Relaxed point defects in Li8CdSn4Te3S10 (C2)

Each is one defect in a periodic cell, named by the atoms that it adds and removes. Nearby atoms may have rearranged, and its site needn't be the most stable one. Unless it was free, the lattice is the bulk crystal's, which may come from another functional.

One interstitial S atom (Cd3Li24S31Sn12Te9, charge -1, atomic moments summing to 0.7 μB), loosely relaxed in r2SCAN:
79
Lattice="6.427 8.7462 0.0051 6.427 -8.7462 0.0051 -1.3859 0 -17" pbc="T T T"
Te 5.121 4.349 -16.813
Li 2.766 -5.543 -16.449
Li 9.322 -2.787 -16.312
Li 2.873 0.329 -16.229
S 7.667 1.456 -16.118
S 7.653 -4.511 -15.723
S 1.299 -1.446 -15.673
Sn 5.644 -3.399 -15.114
Sn -0.645 -0.273 -15.02
Sn 6.008 2.328 -14.63
S 3.621 -4.491 -14.483
S 10.274 -1.522 -14.415
Li 8.734 0.257 -14.407
S 3.813 1.422 -14.279
Li 2.277 3.236 -13.759
Li 2.246 -2.565 -13.723
Te 6.173 -1.521 -13.135
Te 6.385 -7.152 -13.019
Te 6.427 4.587 -12.955
S 7.252 0.991 -12.747
Li 4.18 -5.466 -12.371
Li 4.159 6.099 -12.299
Li 4.184 0.377 -12.134
S 2.534 -1.364 -11.575
S 2.529 4.451 -11.61
Sn 7.07 -3.008 -10.966
Sn 0.617 -0.132 -10.913
S 9.293 2.01 -10.904
Sn 7.05 2.869 -10.805
S 5.116 -4.298 -10.454
S 5.055 7.346 -10.405
S 5 1.663 -10.205
Li 3.091 -2.953 -9.805
Li 9.574 -0.02 -9.714
Li 3.058 3.002 -9.714
S 7.703 -1.515 -9.173
S 1.249 1.375 -9.132
S 7.618 4.445 -9.005
Cd 5.62 -5.959 -8.553
Cd 5.684 -0.082 -8.491
Cd 5.617 5.804 -8.415
S 3.695 -1.554 -7.875
S 10.11 1.334 -7.753
S 3.636 4.341 -7.755
Li 8.233 -2.87 -7.164
Li 1.864 0.004 -7.187
Li 8.271 2.955 -7.206
S 6.323 -4.353 -6.642
S 6.351 1.529 -6.596
S 6.346 7.365 -6.521
Sn 4.368 -3.05 -6.102
Sn 10.808 -0.107 -5.969
Sn 4.4 2.825 -6.023
S 2.521 1.512 -5.386
S 8.926 4.427 -5.388
S 8.915 -1.399 -5.345
Li 7.311 -5.57 -4.762
Li 7.292 0.281 -4.77
Li 7.319 6.089 -4.683
Te 5.088 -1.288 -4.058
Te 5.106 -7.134 -3.93
Te 5.114 4.517 -3.935
Li 9.301 -2.627 -3.288
Li 2.87 0.347 -3.266
Li 9.262 3.223 -3.308
S 7.68 1.488 -2.766
S 7.69 -4.354 -2.708
S 1.314 -1.43 -2.648
Sn 5.747 -3.138 -2.076
Sn 12.202 -0.278 -1.989
Sn 5.833 2.712 -1.895
S 3.801 -4.333 -1.469
S 10.29 -1.529 -1.369
S 3.894 1.428 -1.366
Li 8.587 0.152 -1.015
Li 2.268 3.144 -0.86
Li 2.157 -2.69 -0.729
Te 6.464 -7.201 -0.021
Te 6.436 -1.423 -0.023

One interstitial Te atom (Cd3Li24S30Sn12Te10, charge -2), relaxed in r2SCAN:
79
Lattice="6.427 8.7462 0.0051 6.427 -8.7462 0.0051 -1.3859 0 -17" pbc="T T T"
Li 3.351 6.002 -16.364
Li 2.666 0.45 -16.316
Li 8.997 3.153 -16.243
S 1.914 4.201 -15.853
S 1.112 -1.307 -15.662
S 7.539 1.258 -15.617
Sn 7.059 -2.287 -15.517
Te 5.434 -4.588 -14.966
Sn -0.776 -0.054 -14.971
Sn 5.662 2.55 -14.957
S 10.214 -1.376 -14.325
S 3.711 1.372 -14.308
S 3.1 -4.47 -14.214
Li 2.156 -2.382 -13.769
Li 2.221 3.242 -13.732
Li 8.499 0.279 -13.563
Te 6.213 4.437 -12.973
Te 6.304 -7.063 -12.874
Te 6.229 -1.22 -12.777
Li 3.918 -5.511 -12.252
Li 4.032 6.068 -12.281
Li 4.041 0.252 -12.173
S 2.443 -1.453 -11.567
S 2.432 4.416 -11.564
S 8.891 1.476 -11.465
Sn 6.964 -3.026 -10.918
Sn 0.526 -0.203 -10.947
Sn 6.964 2.738 -10.91
S 5.032 -4.399 -10.358
S 4.998 7.227 -10.375
S 4.981 1.509 -10.305
Li 3.082 -3.002 -9.835
Li 3.018 2.887 -9.777
Li 9.487 -0.129 -9.738
S 1.253 1.262 -9.134
S 7.673 4.22 -9.128
S 7.703 -1.666 -9.02
Cd 5.692 -6.036 -8.522
Cd 5.705 -0.194 -8.536
Cd 5.672 5.654 -8.494
S 3.682 -1.63 -7.91
S 10.124 1.261 -7.826
S 3.677 4.214 -7.822
Li 1.867 -0.083 -7.217
Li 8.293 2.826 -7.211
Li 8.279 -3.02 -7.113
S 6.342 -4.45 -6.603
S 6.344 1.426 -6.624
S 6.363 7.252 -6.603
Sn 4.397 -3.105 -6.13
Sn 4.394 2.724 -6.064
Sn 10.84 -0.187 -6.029
S 8.94 4.361 -5.454
S 8.965 -1.479 -5.36
S 2.497 1.454 -5.425
Li 7.315 0.178 -4.77
Li 7.314 -5.622 -4.689
Li 7.348 6.026 -4.743
Te 5.103 -1.396 -4.103
Te 5.134 -7.234 -3.987
Te 5.117 4.473 -4.035
Li 2.887 0.221 -3.355
Li 9.35 3.243 -3.334
Li 9.333 -2.623 -3.239
S 7.776 1.481 -2.812
S 7.726 -4.335 -2.681
S 1.331 -1.542 -2.701
Sn 5.82 2.615 -2.068
Sn 5.796 -3.118 -1.996
Sn 12.284 -0.295 -1.926
S 3.804 1.509 -1.517
S 3.869 -4.386 -1.426
S 10.328 -1.537 -1.339
Li 8.59 0.199 -0.88
Li 2.458 -2.513 -0.792
Li 2.369 3.309 -0.807
Te 6.184 -1.123 -0.223
Te 6.776 4.344 -0.088
Te 6.402 -7.035 -0.045

One interstitial Te atom (Cd3Li24S30Sn12Te10, charge -1, atomic moments summing to 0.6 μB), relaxed in r2SCAN:
79
Lattice="6.427 8.7462 0.0051 6.427 -8.7462 0.0051 -1.3859 0 -17" pbc="T T T"
Li 3.322 6.117 -16.388
Li 2.735 0.377 -16.279
Li 8.981 3.123 -16.245
S 8.264 -4.355 -15.842
S 1.148 -1.342 -15.665
S 7.503 1.244 -15.625
Sn 6.788 -2.377 -15.397
Sn -0.749 -0.092 -14.984
Sn 5.653 2.578 -14.969
Te 5.252 -4.657 -14.901
S 10.199 -1.359 -14.353
S 3.668 1.448 -14.334
S 2.96 -4.52 -14.152
Li 2.042 -2.417 -13.714
Li 2.161 3.29 -13.742
Li 8.604 0.377 -13.599
Te 6.186 4.433 -12.952
Te 6.317 -7.126 -12.864
Te 6.354 -1.16 -12.797
Li 4.028 0.251 -12.253
Li 4.024 6.101 -12.299
Li 3.937 -5.521 -12.221
S 2.482 -1.47 -11.56
S 2.448 4.415 -11.589
S 8.921 1.481 -11.451
Sn 6.986 -3.047 -10.918
Sn 0.566 -0.226 -10.922
Sn 6.982 2.728 -10.9
S 5.047 -4.389 -10.37
S 5.009 1.452 -10.355
S 5.027 7.213 -10.38
Li 3.09 -3.014 -9.811
Li 3.052 2.856 -9.809
Li 9.515 -0.132 -9.741
S 1.272 1.261 -9.128
S 7.679 4.21 -9.118
S 7.702 -1.656 -9.049
Cd 5.703 -6.036 -8.52
Cd 5.693 -0.196 -8.518
Cd 5.67 5.632 -8.483
S 3.68 -1.631 -7.891
S 10.131 1.269 -7.84
S 3.671 4.19 -7.844
Li 1.866 -0.082 -7.192
Li 8.297 2.819 -7.2
Li 8.287 -3.019 -7.135
S 6.349 -4.441 -6.607
S 6.344 1.42 -6.624
S 6.36 7.245 -6.608
Sn 4.397 -3.109 -6.118
Sn 10.837 -0.191 -6.052
Sn 4.392 2.72 -6.069
S 8.962 -1.477 -5.376
S 2.51 1.443 -5.398
S 8.946 4.355 -5.436
Li 7.331 0.19 -4.771
Li 7.345 6.019 -4.752
Li 7.331 -5.623 -4.706
Te 5.114 -1.388 -4.077
Te 5.134 -7.222 -4.01
Te 5.104 4.477 -4.037
Li 9.324 -2.616 -3.256
Li 2.903 0.249 -3.312
Li 9.359 3.266 -3.314
S 7.78 1.513 -2.818
S 7.748 -4.362 -2.677
S 1.345 -1.536 -2.714
Sn 5.832 2.646 -2.063
Sn 5.809 -3.158 -2.018
Sn 12.276 -0.312 -2.005
S 3.873 -4.368 -1.389
S 10.321 -1.503 -1.367
S 3.86 1.488 -1.44
Li 8.682 0.283 -0.924
Li 2.415 -2.528 -0.791
Li 2.352 3.282 -0.784
Te 6.326 -1.12 -0.257
Te 6.397 -7.124 -0.092
Te 6.746 4.383 -0.078

One interstitial Cd atom (Cd4Li24S30Sn12Te9, charge +2), loosely relaxed in r2SCAN:
79
Lattice="6.427 8.7462 0.0051 6.427 -8.7462 0.0051 -1.3859 0 -17" pbc="T T T"
Cd 3.166 -5.966 -16.351
Li 2.864 0.377 -16.257
Li 9.285 -2.68 -16.244
Li 1.583 -3.762 -15.761
S 7.637 -4.412 -15.631
S 1.312 -1.419 -15.624
S 7.63 1.339 -15.625
Sn 5.764 -3.112 -15.009
Sn 5.712 2.675 -14.964
Sn -0.697 -0.294 -14.908
S 3.709 -4.305 -14.401
S 10.208 -1.487 -14.351
S 3.803 1.457 -14.327
Li 2.21 3.227 -13.711
Li 2.328 -2.356 -13.568
Li 8.578 0.193 -13.644
Te 6.407 -7.181 -12.978
Te 6.471 4.503 -12.997
Te 6.322 -1.381 -12.938
Li 4.134 -5.623 -12.288
Li 4.158 6.039 -12.277
Li 4.144 0.299 -12.218
S 8.991 1.439 -11.622
S 2.553 4.364 -11.611
S 2.58 -1.369 -11.477
Sn 7.091 -3.138 -10.893
Sn 7.139 2.715 -10.878
Sn 0.641 -0.155 -10.841
S 5.114 -4.422 -10.421
S 5.158 1.457 -10.384
S 5.127 7.248 -10.413
Li 3.21 -2.991 -9.766
Li 9.606 -0.096 -9.816
Li 3.19 2.854 -9.8
S 7.769 -1.631 -9.147
S 1.329 1.345 -9.105
S 7.799 4.221 -9.126
Cd 5.716 -6.007 -8.474
Cd 5.771 -0.19 -8.479
Cd 5.766 5.64 -8.497
S 10.141 1.287 -7.872
S 3.759 4.217 -7.862
S 3.75 -1.609 -7.835
Li 8.348 -2.993 -7.188
Li 1.916 -0.053 -7.174
Li 8.338 2.837 -7.159
S 6.398 -4.393 -6.602
S 6.403 1.418 -6.581
S 6.388 7.285 -6.629
Sn 4.436 -3.109 -6.08
Sn 10.833 -0.199 -6.111
Sn 4.445 2.728 -6.094
S 8.973 -1.476 -5.385
S 2.558 1.48 -5.399
S 9.001 4.356 -5.363
Li 7.369 6.031 -4.808
Li 7.373 -5.603 -4.743
Li 7.386 0.213 -4.711
Te 5.109 -7.16 -4.04
Te 5.095 -1.343 -3.994
Te 5.138 4.496 -4.039
Li 9.307 -2.647 -3.284
Li 2.907 0.39 -3.292
Li 9.332 3.235 -3.239
S 1.319 -1.415 -2.808
S 7.81 1.455 -2.66
S 7.686 -4.406 -2.632
Sn 12.186 -0.315 -2.148
Sn 5.872 2.676 -2.076
Sn 5.814 -3.115 -2.011
S 3.936 1.501 -1.362
S 10.31 -1.509 -1.347
S 3.814 -4.284 -1.212
Li 2.287 -2.324 -0.908
Li 8.692 0.204 -0.811
Li 2.465 3.348 -0.828
Te 6.79 -7.352 -0.133
Te 6.449 -1.311 0.002
Te 6.546 4.495 0

One interstitial Cd atom (Cd4Li24S30Sn12Te9, charge +1, atomic moments summing to 0.7 μB), loosely relaxed in r2SCAN:
79
Lattice="6.427 8.7462 0.0051 6.427 -8.7462 0.0051 -1.3859 0 -17" pbc="T T T"
Cd 3.213 -6.004 -16.348
Li 9.283 -2.648 -16.278
Li 2.823 0.347 -16.24
S 7.812 1.212 -15.661
Li 7.919 4.878 -15.719
S 7.642 -4.381 -15.621
S 1.303 -1.49 -15.649
Sn 5.759 -3.092 -15.009
Sn 5.639 2.494 -14.991
Sn -0.677 -0.345 -14.915
S 3.721 -4.302 -14.413
S 10.234 -1.536 -14.341
S 3.604 1.338 -14.239
Li 2.176 3.195 -13.7
Li 8.644 0.186 -13.648
Li 2.28 -2.389 -13.545
Te 6.358 -7.207 -12.975
Te 6.458 4.522 -13
Te 6.319 -1.347 -12.938
Li 4.11 -5.615 -12.303
Li 4.2 6.012 -12.253
Li 4.1 0.283 -12.184
S 8.979 1.458 -11.607
S 2.538 4.372 -11.61
S 2.558 -1.393 -11.441
Sn 7.083 -3.117 -10.907
Sn 7.119 2.772 -10.93
Sn 0.622 -0.162 -10.846
S 5.105 -4.41 -10.429
S 5.155 1.481 -10.387
S 5.089 7.278 -10.378
Li 9.576 -0.061 -9.808
Li 3.182 2.856 -9.81
Li 3.183 -3.003 -9.739
S 7.756 -1.621 -9.143
S 1.32 1.35 -9.11
S 7.786 4.211 -9.106
Cd 5.719 -5.985 -8.487
Cd 5.764 -0.159 -8.501
Cd 5.767 5.644 -8.51
S 10.144 1.312 -7.865
S 3.753 4.224 -7.869
S 3.755 -1.599 -7.827
Li 8.352 -2.979 -7.197
Li 1.917 -0.041 -7.174
Li 8.33 2.842 -7.154
S 6.403 -4.378 -6.601
S 6.399 1.42 -6.576
S 6.39 7.294 -6.635
Sn 4.444 -3.089 -6.068
Sn 10.841 -0.181 -6.109
Sn 4.448 2.745 -6.095
S 8.967 -1.449 -5.402
S 2.562 1.49 -5.397
S 9.013 4.363 -5.36
Li 7.372 6.035 -4.815
Li 7.374 -5.595 -4.74
Li 7.387 0.24 -4.694
Te 5.124 -7.157 -4.044
Te 5.117 -1.343 -3.99
Te 5.148 4.514 -4.046
Li 9.315 -2.641 -3.316
Li 2.95 0.432 -3.275
Li 9.348 3.236 -3.23
S 1.374 -1.383 -2.855
S 7.809 1.482 -2.659
S 7.705 -4.398 -2.631
Sn 12.228 -0.324 -2.154
Sn 5.826 -3.117 -1.986
Sn 5.907 2.746 -2.021
S 10.321 -1.495 -1.409
S 3.97 1.532 -1.351
S 3.847 -4.31 -1.213
Li 2.23 -2.411 -0.935
Li 8.751 0.237 -0.821
Li 2.492 3.365 -0.811
Te 6.853 -7.374 -0.136
Te 6.525 4.619 -0.062
Te 6.47 -1.287 0.003

One interstitial Sn atom (Cd3Li24S30Sn13Te9, charge +4), loosely relaxed in r2SCAN:
79
Lattice="6.427 8.7462 0.0051 6.427 -8.7462 0.0051 -1.3859 0 -17" pbc="T T T"
Te 5.068 -1.195 -16.986
Te 5.049 4.439 -16.908
Li 3.472 -5.851 -16.437
Li 9.163 -2.59 -16.256
Li 2.783 0.389 -16.299
Sn 7.812 4.629 -15.664
S 7.586 -4.396 -15.629
S 1.256 -1.557 -15.632
S 7.59 1.862 -15.599
Sn 5.766 -3.026 -15.052
Sn -0.826 -0.286 -14.926
Sn 5.344 2.569 -14.823
S 3.671 -4.3 -14.461
S 10.068 -1.451 -14.365
S 3.493 1.311 -14.202
Li 2.804 -1.947 -13.732
Li 8.504 0.347 -13.719
Li 1.998 3.231 -13.646
Te 6.313 -7.244 -12.97
Te 6.297 4.49 -13.037
Te 6.239 -1.34 -12.936
Li 4.064 -5.613 -12.245
Li 3.969 6.188 -12.247
Li 4.003 0.237 -12.03
S 8.936 1.443 -11.633
S 2.497 4.398 -11.627
S 2.425 -1.512 -11.501
Sn 7.042 -3.124 -10.855
Sn 0.548 -0.221 -10.811
Sn 7.123 2.688 -10.798
S 5.085 -4.433 -10.423
S 5.101 1.5 -10.363
S 5.026 7.22 -10.376
Li 9.558 -0.073 -9.781
Li 3.112 2.886 -9.798
Li 3.181 -3.015 -9.739
S 7.708 -1.592 -9.149
S 1.294 1.316 -9.138
S 7.739 4.236 -9.107
Cd 5.695 -6.027 -8.453
Cd 5.704 -0.189 -8.433
Cd 5.675 5.625 -8.446
S 10.101 1.302 -7.853
S 3.689 -1.609 -7.828
S 3.672 4.207 -7.845
Li 8.296 -2.964 -7.184
Li 1.854 -0.056 -7.173
Li 8.29 2.82 -7.143
S 6.363 -4.379 -6.606
S 6.341 1.419 -6.559
S 6.335 7.293 -6.631
Sn 4.382 -3.136 -6.102
Sn 10.786 -0.193 -6.093
Sn 4.362 2.706 -6.093
S 8.933 -1.479 -5.37
S 2.48 1.465 -5.384
S 8.957 4.338 -5.364
Li 7.328 6.012 -4.856
Li 7.331 -5.582 -4.751
Li 7.342 0.192 -4.716
Te 5.104 -7.168 -4.021
Te 4.993 -1.341 -3.985
Te 5.074 4.524 -4.046
Li 9.266 -2.599 -3.26
Li 2.759 0.369 -3.289
Li 9.307 3.197 -3.29
S 1.23 -1.554 -2.792
S 7.804 1.442 -2.663
S 7.644 -4.387 -2.61
Sn 5.848 2.645 -2.2
Sn 12.155 -0.344 -2.129
Sn 5.84 -3.028 -2.013
S 3.92 1.533 -1.367
S 10.222 -1.443 -1.32
S 3.829 -4.274 -1.074
Li 2.672 -2.022 -1.078
Li 2.42 3.356 -0.826
Li 8.773 0.402 -0.749
Te 6.817 -7.406 -0.132

One interstitial Sn atom (Cd3Li24S30Sn13Te9, charge +2), loosely relaxed in r2SCAN:
79
Lattice="6.427 8.7462 0.0051 6.427 -8.7462 0.0051 -1.3859 0 -17" pbc="T T T"
Te 4.934 4.368 -16.972
Li 3.169 -5.947 -16.309
Li 9.215 -2.645 -16.255
Li 2.829 0.354 -16.345
S 1.252 -1.393 -15.676
S 7.64 -4.41 -15.614
S 7.568 1.478 -15.556
Sn 7.835 4.725 -15.551
Sn 5.805 -3.082 -15.001
Sn -0.788 -0.225 -14.948
Sn 5.469 2.487 -14.897
S 10.153 -1.468 -14.365
S 3.801 -4.265 -14.3
S 3.57 1.265 -14.245
Li 2.799 -1.894 -13.755
Li 8.54 0.269 -13.657
Li 2.09 3.179 -13.661
Te 6.305 -7.176 -12.944
Te 6.311 -1.339 -12.903
Te 6.169 4.392 -12.906
Li 3.999 6.124 -12.255
Li 4.055 -5.577 -12.204
Li 4.077 0.262 -12.069
S 8.922 1.458 -11.585
S 2.482 4.374 -11.598
S 2.478 -1.441 -11.493
Sn 0.57 -0.179 -10.854
Sn 7.032 -3.135 -10.847
Sn 7.055 2.684 -10.81
S 5.065 -4.417 -10.36
S 5.05 7.248 -10.398
S 5.087 1.423 -10.28
Li 9.555 -0.072 -9.785
Li 3.118 2.856 -9.784
Li 3.148 -2.998 -9.743
S 7.738 -1.632 -9.11
S 1.283 1.316 -9.119
S 7.729 4.222 -9.101
Cd 5.69 5.64 -8.485
Cd 5.696 -6.022 -8.435
Cd 5.736 -0.23 -8.394
S 3.697 4.209 -7.852
S 3.706 -1.64 -7.805
S 10.105 1.296 -7.846
Li 8.314 -2.994 -7.152
Li 1.873 -0.075 -7.183
Li 8.302 2.842 -7.137
S 6.375 -4.403 -6.571
S 6.345 7.281 -6.631
S 6.37 1.423 -6.546
Sn 4.404 -3.135 -6.054
Sn 10.805 -0.19 -6.083
Sn 4.39 2.715 -6.097
S 8.948 -1.471 -5.367
S 2.505 1.458 -5.416
S 8.972 4.334 -5.332
Li 7.315 5.998 -4.834
Li 7.354 -5.613 -4.711
Li 7.372 0.217 -4.688
Te 5.085 -7.161 -4.03
Te 5.082 -1.353 -3.998
Te 5.092 4.481 -4.039
Li 9.303 -2.612 -3.259
Li 2.831 0.316 -3.336
Li 9.311 3.234 -3.199
S 1.242 -1.468 -2.833
S 7.729 -4.388 -2.632
S 7.773 1.448 -2.634
Sn 12.171 -0.293 -2.1
Sn 5.794 2.613 -2.113
Sn 5.842 -3.124 -2.014
S 3.852 1.44 -1.422
S 10.267 -1.465 -1.331
S 3.905 -4.339 -1.204
Li 2.376 -2.36 -1.039
Li 2.399 3.283 -0.797
Li 8.716 0.308 -0.73
Te 6.677 -7.288 -0.108
Te 6.463 -1.297 0.005

One interstitial Sn atom (Cd3Li24S30Sn13Te9, charge +3, atomic moments summing to 0.7 μB), loosely relaxed in r2SCAN:
79
Lattice="6.427 8.7462 0.0051 6.427 -8.7462 0.0051 -1.3859 0 -17" pbc="T T T"
Te 4.967 4.396 -16.934
Li 3.282 -5.889 -16.369
Li 9.178 -2.598 -16.26
Li 2.815 0.396 -16.311
Sn 7.794 4.723 -15.659
S 7.614 -4.4 -15.631
S 1.261 -1.434 -15.649
S 7.58 1.64 -15.589
Sn 5.773 -3.058 -15.037
Sn -0.813 -0.232 -14.94
Sn 5.43 2.509 -14.864
S 3.71 -4.277 -14.409
S 10.118 -1.46 -14.368
S 3.543 1.295 -14.216
Li 2.763 -1.944 -13.725
Li 8.51 0.306 -13.703
Li 2.055 3.213 -13.661
Te 6.309 -7.191 -12.955
Te 6.24 4.448 -12.973
Te 6.267 -1.339 -12.931
Li 3.992 6.159 -12.251
Li 4.043 -5.586 -12.249
Li 4.042 0.252 -12.052
S 8.923 1.453 -11.618
S 2.493 4.39 -11.616
S 2.453 -1.46 -11.483
Sn 7.033 -3.126 -10.863
Sn 0.555 -0.186 -10.834
Sn 7.085 2.69 -10.811
S 5.068 -4.422 -10.405
S 5.035 7.244 -10.385
S 5.09 1.471 -10.325
Li 9.55 -0.067 -9.788
Li 3.113 2.876 -9.794
Li 3.158 -3.008 -9.74
S 7.716 -1.607 -9.135
S 1.28 1.329 -9.127
S 7.732 4.229 -9.105
Cd 5.686 -6.012 -8.456
Cd 5.687 5.64 -8.472
Cd 5.713 -0.202 -8.427
S 10.098 1.307 -7.855
S 3.684 4.219 -7.856
S 3.691 -1.617 -7.821
Li 8.302 -2.973 -7.176
Li 1.856 -0.06 -7.186
Li 8.289 2.834 -7.139
S 6.361 -4.379 -6.6
S 6.347 1.424 -6.559
S 6.336 7.291 -6.631
Sn 4.387 -3.122 -6.079
Sn 10.794 -0.182 -6.095
Sn 4.373 2.721 -6.103
S 8.937 -1.468 -5.378
S 2.484 1.473 -5.417
S 8.963 4.343 -5.346
Li 7.32 6.011 -4.844
Li 7.331 -5.589 -4.748
Li 7.359 0.214 -4.709
Te 5.085 -7.152 -4.03
Te 5.037 -1.331 -3.997
Te 5.087 4.499 -4.04
Li 9.289 -2.6 -3.272
Li 2.778 0.358 -3.333
Li 9.3 3.243 -3.226
S 1.237 -1.5 -2.814
S 7.791 1.45 -2.655
S 7.693 -4.383 -2.639
Sn 5.816 2.62 -2.156
Sn 12.164 -0.309 -2.116
Sn 5.855 -3.065 -2.014
S 3.876 1.473 -1.404
S 10.242 -1.45 -1.338
S 3.859 -4.262 -1.151
Li 2.65 -2.039 -1.082
Li 2.401 3.316 -0.82
Li 8.742 0.358 -0.736
Te 6.724 -7.318 -0.132
Te 6.459 -1.233 -0.002

One interstitial Sn atom (Cd3Li24S30Sn13Te9, charge +1, atomic moments summing to 0.7 μB), loosely relaxed in r2SCAN:
79
Lattice="6.427 8.7462 0.0051 6.427 -8.7462 0.0051 -1.3859 0 -17" pbc="T T T"
Te 5.119 -1.267 -16.968
Li 3.308 -5.804 -16.331
Li 9.226 -2.621 -16.28
Li 2.71 0.271 -16.321
S 1.141 -1.502 -15.712
S 7.685 -4.395 -15.576
S 7.785 1.559 -15.566
Sn 7.7 4.5 -15.404
Sn 5.306 2.124 -15.154
Sn 5.835 -3.07 -14.963
Sn -0.79 -0.244 -14.965
S 10.134 -1.463 -14.37
S 3.835 -4.225 -14.291
S 3.339 1.015 -14.108
Li 2.777 -1.647 -13.875
Li 8.6 0.317 -13.669
Li 2.082 3.09 -13.623
Te 5.904 4.139 -13.039
Te 6.225 -7.189 -12.938
Te 6.344 -1.293 -12.881
Li 4.005 6.119 -12.271
Li 4.024 -5.533 -12.215
Li 4.034 0.146 -11.98
S 8.902 1.492 -11.576
S 2.467 4.379 -11.584
S 2.386 -1.559 -11.526
Sn 0.547 -0.208 -10.884
Sn 6.971 2.686 -10.899
Sn 7.031 -3.114 -10.836
S 4.999 7.26 -10.394
S 5.06 -4.399 -10.347
S 5.052 1.384 -10.243
Li 9.531 -0.041 -9.781
Li 3.106 2.839 -9.794
Li 3.106 -3.02 -9.728
S 7.668 4.201 -9.156
S 7.747 -1.627 -9.081
S 1.283 1.286 -9.137
Cd 5.722 -6.013 -8.453
Cd 5.667 5.643 -8.517
Cd 5.748 -0.224 -8.367
S 3.683 4.203 -7.856
S 3.713 -1.641 -7.794
S 10.12 1.322 -7.847
Li 1.884 -0.062 -7.171
Li 8.295 2.866 -7.171
Li 8.324 -2.988 -7.139
S 6.348 7.28 -6.653
S 6.386 -4.401 -6.564
S 6.388 1.438 -6.53
Sn 10.827 -0.166 -6.086
Sn 4.404 2.731 -6.091
Sn 4.422 -3.12 -6.029
S 8.957 -1.437 -5.375
S 2.528 1.468 -5.39
S 8.982 4.343 -5.336
Li 7.346 6.036 -4.831
Li 7.383 -5.586 -4.692
Li 7.397 0.256 -4.657
Te 5.115 4.518 -4.066
Te 5.131 -7.159 -4.04
Te 5.124 -1.33 -3.985
Li 9.325 -2.584 -3.271
Li 2.907 0.372 -3.276
Li 9.373 3.239 -3.201
S 1.328 -1.43 -2.841
S 7.761 -4.351 -2.618
S 7.809 1.486 -2.616
Sn 12.237 -0.286 -2.099
Sn 5.856 2.707 -2.073
Sn 5.855 -3.104 -1.979
S 10.296 -1.424 -1.368
S 3.922 1.512 -1.375
S 3.944 -4.347 -1.225
Li 2.225 -2.562 -0.999
Li 2.441 3.332 -0.772
Li 8.828 0.396 -0.697
Te 6.728 -7.266 -0.121
Te 6.381 4.55 -0.054

S in place of one Li atom (Cd3Li23S31Sn12Te9, charge +1), loosely relaxed in r2SCAN:
78
Lattice="6.427 8.7462 0.0051 6.427 -8.7462 0.0051 -1.3859 0 -17" pbc="T T T"
Te 4.988 -7.162 -16.972
Te 4.915 -1.39 -16.943
Li 9.05 2.984 -16.445
Li 9.158 -2.681 -16.233
Li 2.69 0.345 -16.21
S 1.114 -1.399 -15.657
S 7.456 1.402 -15.659
S 7.557 -4.475 -15.585
Sn 5.685 -3.184 -14.999
Sn 5.568 2.693 -15.024
Sn -0.8 -0.207 -14.933
S 3.415 -4.256 -14.565
S 10.109 -1.46 -14.344
S 3.665 1.479 -14.311
Li 8.489 0.218 -13.898
Li 2.008 -2.403 -13.706
Li 2.041 3.149 -13.621
Te 6.228 4.623 -13.099
Te 6.238 -7.2 -12.87
Te 6.28 -1.474 -12.898
S 3.606 -4.903 -12.514
Li 4.129 0.281 -12.291
Li 4.035 6.118 -12.264
S 9.105 2.064 -12.067
S 2.589 -1.423 -11.603
S 2.565 4.35 -11.575
Sn 7.009 3.016 -11.027
Sn 0.699 -0.178 -10.902
Sn 7.12 -3.181 -10.795
S 5.308 1.423 -10.483
S 5.204 7.187 -10.395
S 5.235 -4.411 -10.063
Li 3.259 -2.953 -9.811
Li 3.266 2.79 -9.827
Li 9.849 -0.196 -9.623
S 7.87 -1.548 -9.174
S 7.832 4.251 -9.159
S 1.454 1.245 -9.106
Cd 5.856 -0.147 -8.462
Cd 5.804 5.645 -8.423
Cd 5.95 -6.077 -8.287
S 3.843 -1.582 -7.861
S 3.789 4.187 -7.889
S 10.263 1.307 -7.82
Li 8.408 -2.965 -7.197
Li 1.982 -0.11 -7.154
Li 8.393 2.844 -7.204
S 6.44 1.464 -6.579
S 6.43 7.265 -6.554
S 6.5 -4.36 -6.48
Sn 4.496 -3.082 -6.08
Sn 4.444 2.728 -6.075
Sn 10.889 -0.189 -6.015
S 8.989 -1.454 -5.387
S 2.562 1.459 -5.391
S 9.008 4.404 -5.447
Li 7.374 0.22 -4.697
Li 7.395 6.05 -4.68
Li 7.408 -5.619 -4.621
Te 5.119 -7.174 -3.979
Te 5.111 -1.334 -3.998
Te 5.109 4.496 -4.025
Li 9.285 -2.616 -3.26
Li 2.847 0.283 -3.269
Li 9.274 3.22 -3.32
S 7.717 -4.36 -2.581
S 1.249 -1.448 -2.623
S 7.709 1.467 -2.647
Sn 5.733 -3.198 -2.023
Sn 12.151 -0.264 -1.967
Sn 5.748 2.648 -2.035
S 3.771 -4.376 -1.393
S 3.834 1.419 -1.366
S 10.215 -1.477 -1.327
Li 8.568 0.22 -0.773
Li 8.652 -5.607 -0.741
Li 2.206 -2.618 -0.742
Te 6.356 4.501 -0.036
